Relaxed structures: Fm-3m KF(100) on R-3m NaLuS2(10-14)

9 cells of KF(100) on 4 of NaLuS2(10-14), with [01-1] along [4-40-1]; the film is strained by +0.0% and −2.3% in the plane and +0.7% along its normal. The learned potential PET-MAD placed the film on the substrate, for up to three pairs of terminations. DFT then relaxed up to 6 Å on each side of the interface, with the rest of the substrate held and the rest of the film rigid, and the same atoms of each slab alone.

The interface (63 F, 63 K, 28 Lu, 28 Na and 56 S atoms), relaxed in r2SCAN+rVV10:
238
Lattice="7.7297 7.9165 0 -7.7297 7.9165 0 0 0 50.4" pbc="T T F"
S -5.793 6.633 7.203
S -1.929 6.633 7.203
S 1.936 6.633 7.203
S 5.801 6.633 7.203
Na -3.861 4.527 7.32
Na 0.004 4.527 7.32
Na 3.869 4.527 7.32
Na 0.004 12.443 7.32
S -1.93 2.329 7.431
S 1.935 2.329 7.431
S -1.93 10.246 7.431
S 1.935 10.246 7.431
Lu 0.002 0.44 7.531
Lu -3.863 8.357 7.531
Lu 0.002 8.357 7.531
Lu 3.867 8.357 7.531
S 0.001 0.579 10.101
Lu -1.932 2.466 10.104
Lu 1.933 2.466 10.104
Na -5.797 6.379 10.084
Na -1.933 6.379 10.084
Na 1.932 6.379 10.084
Na 5.797 6.378 10.084
S -3.864 8.496 10.101
S 0.001 8.496 10.101
S 3.866 8.496 10.101
Lu -1.932 10.383 10.104
Lu 1.933 10.383 10.104
S -3.864 4.301 10.2
S 0.001 4.301 10.2
S 3.865 4.301 10.2
S 0 12.217 10.2
S -1.932 2.478 12.799
S 1.932 2.478 12.799
S -1.932 10.394 12.799
S 1.932 10.394 12.799
Na 0 0.369 12.887
Lu -3.865 4.328 12.887
Lu 0 4.328 12.887
Lu 3.865 4.328 12.887
Na -3.865 8.286 12.887
Na 0 8.286 12.887
Na 3.865 8.286 12.887
Lu 0 12.244 12.887
S -5.797 6.177 12.975
S -1.932 6.177 12.975
S 1.932 6.177 12.975
S 5.797 6.177 12.975
S -3.865 4.365 15.563
S 0 4.365 15.563
S 3.865 4.365 15.563
S 0 12.281 15.563
S 0 0.148 15.74
Na -1.932 2.256 15.651
Na 1.932 2.256 15.651
Lu -5.797 6.214 15.651
Lu -1.932 6.214 15.651
Lu 1.932 6.214 15.651
Lu 5.797 6.214 15.651
S -3.865 8.064 15.74
S 0 8.064 15.74
S 3.865 8.064 15.74
Na -1.932 10.173 15.651
Na 1.932 10.173 15.651
S -5.797 6.252 18.328
S -1.932 6.252 18.328
S 1.932 6.252 18.328
S 5.797 6.252 18.328
Lu 0 0.185 18.416
Na -3.865 4.143 18.416
Na 0 4.143 18.416
Na 3.865 4.143 18.416
Lu -3.865 8.101 18.416
Lu 0 8.101 18.416
Lu 3.865 8.101 18.416
Na 0 12.06 18.416
S -1.932 2.034 18.504
S 1.932 2.034 18.504
S -1.932 9.951 18.504
S 1.932 9.951 18.504
S -0.005 0.218 21.076
S -3.868 8.126 21.062
S 0.003 8.129 21.077
S 3.863 8.152 21.07
S -3.87 11.827 21.102
Lu 1.899 2.042 21.172
Lu -1.938 2.096 21.24
Na 1.901 6.033 21.185
Na 5.825 6.033 21.163
Lu -1.902 9.957 21.162
Lu 1.934 10.012 21.233
S 0.014 3.899 21.33
Na -5.802 5.984 21.269
Na -1.932 5.983 21.279
S -0.017 11.813 21.305
S 3.864 11.825 21.341
Lu 3.874 4.041 23.593
Na -3.867 7.841 23.784
Na -0.007 7.844 23.797
Na 3.861 7.854 23.773
S -2.029 10.02 23.834
Na -0.01 15.741 23.788
S 2.023 2.112 23.864
S 1.894 10.004 23.937
S -1.902 2.092 23.952
S -2.004 13.723 24.007
Lu -3.878 3.978 24.083
Lu 0.075 3.976 24.075
S 2 5.786 24.075
Lu -0.087 11.901 24.053
S -1.904 5.752 24.239
S 1.899 13.68 24.207
F -0.59 11.743 26.083
F 0.541 3.819 26.164
F 3.791 11.701 26.202
K 1.029 1.187 27.006
K 3.263 3.944 27.043
K -4.04 6.705 27.012
K 3.688 9.037 26.968
K -1.436 9.25 27.025
K 6.289 6.508 27.099
K 1.022 6.648 27.082
K -1.669 3.959 27.283
F -4.075 9.332 27.293
K 1.496 11.868 27.32
F 3.655 6.444 27.376
F 1.137 9.21 27.42
F 6.225 9.156 27.425
F -1.505 6.644 27.508
F 1.124 14.486 27.495
F 3.622 3.919 29.729
F -4.074 6.487 29.85
K -4.072 9.16 29.849
F 1.087 1.362 29.861
F -1.511 3.925 29.903
F 1.083 6.485 29.872
F 6.227 6.487 29.896
K 3.656 6.601 29.895
K 6.234 9.142 29.92
K 1.076 9.152 29.922
F -1.503 9.284 29.885
F 3.656 9.268 29.85
K -1.503 11.84 29.949
F 1.091 11.839 29.914
K 1.052 3.92 29.99
K -1.499 6.63 29.967
K 3.663 11.833 30.022
K 1.078 14.534 29.963
K 1.075 1.281 32.567
K -1.501 3.919 32.567
F 1.075 3.919 32.567
K 3.652 3.919 32.567
K -4.078 6.558 32.567
F -1.501 6.558 32.567
K 1.075 6.558 32.567
F 3.652 6.558 32.567
K 6.228 6.558 32.567
F -4.078 9.197 32.567
K -1.501 9.197 32.567
F 1.075 9.197 32.567
K 3.652 9.197 32.567
F 6.228 9.197 32.567
F -1.501 11.836 32.567
K 1.075 11.836 32.567
F 3.652 11.836 32.567
F 1.075 14.475 32.567
F 1.075 1.281 35.223
F -1.501 3.919 35.223
K 1.075 3.919 35.223
F 3.652 3.919 35.223
F -4.078 6.558 35.223
K -1.501 6.558 35.223
F 1.075 6.558 35.223
K 3.652 6.558 35.223
F 6.228 6.558 35.223
K -4.078 9.197 35.223
F -1.501 9.197 35.223
K 1.075 9.197 35.223
F 3.652 9.197 35.223
K 6.228 9.197 35.223
K -1.501 11.836 35.223
F 1.075 11.836 35.223
K 3.652 11.836 35.223
K 1.075 14.475 35.223
K 1.075 1.281 37.879
K -1.501 3.919 37.879
F 1.075 3.919 37.879
K 3.652 3.919 37.879
K -4.078 6.558 37.879
F -1.501 6.558 37.879
K 1.075 6.558 37.879
F 3.652 6.558 37.879
K 6.228 6.558 37.879
F -4.078 9.197 37.879
K -1.501 9.197 37.879
F 1.075 9.197 37.879
K 3.652 9.197 37.879
F 6.228 9.197 37.879
F -1.501 11.836 37.879
K 1.075 11.836 37.879
F 3.652 11.836 37.879
F 1.075 14.475 37.879
F 1.08 1.285 40.546
F -1.497 3.924 40.546
K 1.084 3.927 40.536
F 3.657 3.924 40.546
F -4.073 6.563 40.546
K -1.493 6.566 40.536
F 1.08 6.563 40.546
K 3.66 6.566 40.536
F 6.233 6.562 40.546
K -4.069 9.205 40.536
F -1.496 9.201 40.546
K 1.084 9.205 40.536
F 3.657 9.201 40.546
K 6.237 9.205 40.536
K -1.493 11.844 40.536
F 1.08 11.84 40.546
K 3.66 11.844 40.536
K 1.084 14.482 40.536
K 1.074 1.281 43.195
K -1.502 3.919 43.195
F 1.074 3.918 43.172
K 3.651 3.919 43.195
K -4.079 6.558 43.195
F -1.503 6.557 43.172
K 1.074 6.558 43.195
F 3.65 6.557 43.172
K 6.228 6.558 43.195
F -4.08 9.196 43.172
K -1.502 9.197 43.195
F 1.074 9.196 43.172
K 3.651 9.197 43.195
F 6.227 9.196 43.172
F -1.503 11.835 43.172
K 1.074 11.836 43.195
F 3.65 11.835 43.172
F 1.074 14.473 43.172

The strained slab of Fm-3m KF(100) alone (63 F and 63 K atoms), relaxed in r2SCAN+rVV10:
126
Lattice="7.7297 7.9165 0 -7.7297 7.9165 0 0 0 30.24" pbc="T T F"
K 1.077 1.279 7.148
K -1.5 3.918 7.148
K 3.653 3.918 7.148
K -4.077 6.557 7.148
K 1.077 6.557 7.148
K 6.23 6.556 7.148
K -1.5 9.195 7.148
K 3.653 9.195 7.148
K 1.077 11.834 7.148
F 1.076 3.917 7.165
F -1.5 6.556 7.165
F 3.653 6.556 7.165
F -4.077 9.195 7.165
F 1.076 9.195 7.165
F 6.229 9.195 7.165
F -1.5 11.834 7.165
F 3.653 11.834 7.165
F 1.076 14.473 7.165
F 1.076 1.279 9.803
F -1.5 3.918 9.803
K 1.077 3.918 9.809
F 3.653 3.918 9.803
F -4.077 6.557 9.803
K -1.5 6.557 9.809
F 1.076 6.557 9.803
K 3.653 6.556 9.809
F 6.229 6.557 9.803
K -4.076 9.195 9.809
F -1.5 9.195 9.803
K 1.077 9.195 9.809
F 3.653 9.195 9.803
K 6.23 9.195 9.809
K -1.5 11.834 9.809
F 1.076 11.834 9.803
K 3.653 11.834 9.809
K 1.077 14.473 9.809
K 1.077 1.279 12.464
K -1.499 3.917 12.464
F 1.077 3.917 12.464
K 3.654 3.917 12.464
K -4.076 6.556 12.464
F -1.499 6.556 12.464
K 1.077 6.556 12.464
F 3.654 6.556 12.464
K 6.23 6.556 12.464
F -4.076 9.195 12.464
K -1.499 9.195 12.464
F 1.077 9.195 12.464
K 3.654 9.195 12.464
F 6.23 9.195 12.464
F -1.499 11.834 12.464
K 1.077 11.834 12.464
F 3.654 11.834 12.464
F 1.077 14.473 12.464
F 1.077 1.279 15.12
F -1.499 3.917 15.12
K 1.077 3.917 15.12
F 3.654 3.917 15.12
F -4.076 6.556 15.12
K -1.499 6.556 15.12
F 1.077 6.556 15.12
K 3.654 6.556 15.12
F 6.23 6.556 15.12
K -4.076 9.195 15.12
F -1.499 9.195 15.12
K 1.077 9.195 15.12
F 3.654 9.195 15.12
K 6.23 9.195 15.12
K -1.499 11.834 15.12
F 1.077 11.834 15.12
K 3.654 11.834 15.12
K 1.077 14.473 15.12
K 1.077 1.279 17.776
K -1.499 3.917 17.776
F 1.077 3.917 17.776
K 3.654 3.917 17.776
K -4.076 6.556 17.776
F -1.499 6.556 17.776
K 1.077 6.556 17.776
F 3.654 6.556 17.776
K 6.23 6.556 17.776
F -4.076 9.195 17.776
K -1.499 9.195 17.776
F 1.077 9.195 17.776
K 3.654 9.195 17.776
F 6.23 9.195 17.776
F -1.499 11.834 17.776
K 1.077 11.834 17.776
F 3.654 11.834 17.776
F 1.077 14.473 17.776
F 1.082 1.283 20.443
F -1.495 3.922 20.443
K 1.086 3.925 20.433
F 3.659 3.922 20.443
F -4.071 6.561 20.443
K -1.491 6.564 20.433
F 1.082 6.561 20.443
K 3.662 6.564 20.433
F 6.235 6.561 20.443
K -4.067 9.203 20.433
F -1.495 9.199 20.443
K 1.086 9.203 20.433
F 3.659 9.199 20.443
K 6.239 9.203 20.433
K -1.491 11.842 20.433
F 1.082 11.838 20.443
K 3.662 11.841 20.433
K 1.086 14.48 20.433
K 1.076 1.279 23.092
K -1.5 3.917 23.092
F 1.075 3.916 23.069
K 3.653 3.917 23.092
K -4.077 6.556 23.092
F -1.501 6.555 23.069
K 1.076 6.556 23.092
F 3.652 6.555 23.069
K 6.229 6.556 23.092
F -4.078 9.194 23.069
K -1.5 9.195 23.092
F 1.076 9.194 23.069
K 3.653 9.195 23.092
F 6.229 9.194 23.069
F -1.501 11.833 23.069
K 1.076 11.834 23.092
F 3.652 11.832 23.069
F 1.075 14.471 23.069
